Relaxed surfaces of LiTiV2N4 (Cmmm)

Miller indices refer to the conventional cell with roughly a = 5.8 Å, b = 8.2 Å, c = 2.9 Å. A slab's termination, or an adsorbate's site, needn't be the most stable one. Unless it was free, the lattice is the bulk crystal's, which may come from another functional.

A (201) slab (5 Li, 20 N, 5 Ti and 10 V atoms), relaxed in PBEsol:
40
Lattice="5.7451 0 0 0.0928 5.7444 0 0 0 22.9373" pbc="T T F"
Li 1.468 1.445 7.235
N 5.818 5.725 7.293
N 2.901 0.009 7.374
N 0.056 2.901 7.374
N 2.962 2.914 7.363
Ti 4.388 4.317 7.442
V 4.386 1.4 7.555
V 1.471 4.363 7.555
N 4.354 4.284 9.342
V 2.817 0.067 9.438
N 1.463 1.44 9.42
N 4.362 1.409 9.427
V 0.112 2.815 9.438
Ti 2.923 2.876 9.405
N 1.48 4.339 9.427
Li 5.806 5.713 9.462
N 2.904 2.857 11.436
N 0.008 0.008 11.501
Ti 1.456 1.432 11.469
V 4.328 1.432 11.469
N 5.776 2.881 11.469
V 1.502 4.305 11.469
Li 4.375 4.305 11.469
N 2.974 5.728 11.469
V 2.799 0.05 13.5
N 1.448 1.425 13.517
N 4.295 1.456 13.51
V 0.095 2.798 13.5
Li 2.943 2.896 13.476
N 1.525 4.271 13.51
Ti 5.827 5.733 13.532
N 4.396 4.325 13.595
V 4.27 1.464 15.383
V 1.533 4.246 15.383
Ti 4.362 4.292 15.495
N 2.932 2.885 15.645
N 5.755 2.856 15.564
N 2.948 5.708 15.564
N 5.788 5.695 15.574
Li 1.443 1.42 15.702

A (010) slab (3 Li, 12 N, 3 Ti and 6 V atoms), relaxed in PBEsol with the first 8 atoms held:
24
Lattice="2.8993 0 0 0 5.784 0 0 0 24.7871" pbc="T T F"
Ti 0 0 11.379
N 1.45 1.413 11.379
Li 0 2.892 11.379
N 1.45 4.371 11.379
N 0 0 13.408
V 1.45 1.446 13.394
N 0 2.892 13.381
V 1.45 4.338 13.394
Li 0 0 7.243
N 1.45 1.522 7.419
Ti 0 2.892 7.437
N 1.45 4.262 7.419
N 0 0 9.323
V 1.45 1.358 9.347
N 0 2.892 9.337
V 1.45 4.426 9.347
Li 0 0 15.369
N 1.45 1.449 15.414
Ti 0 2.892 15.424
N 1.45 4.335 15.414
V 1.45 1.399 17.263
V 1.45 4.385 17.263
N 0 0 17.517
N 0 2.892 17.515
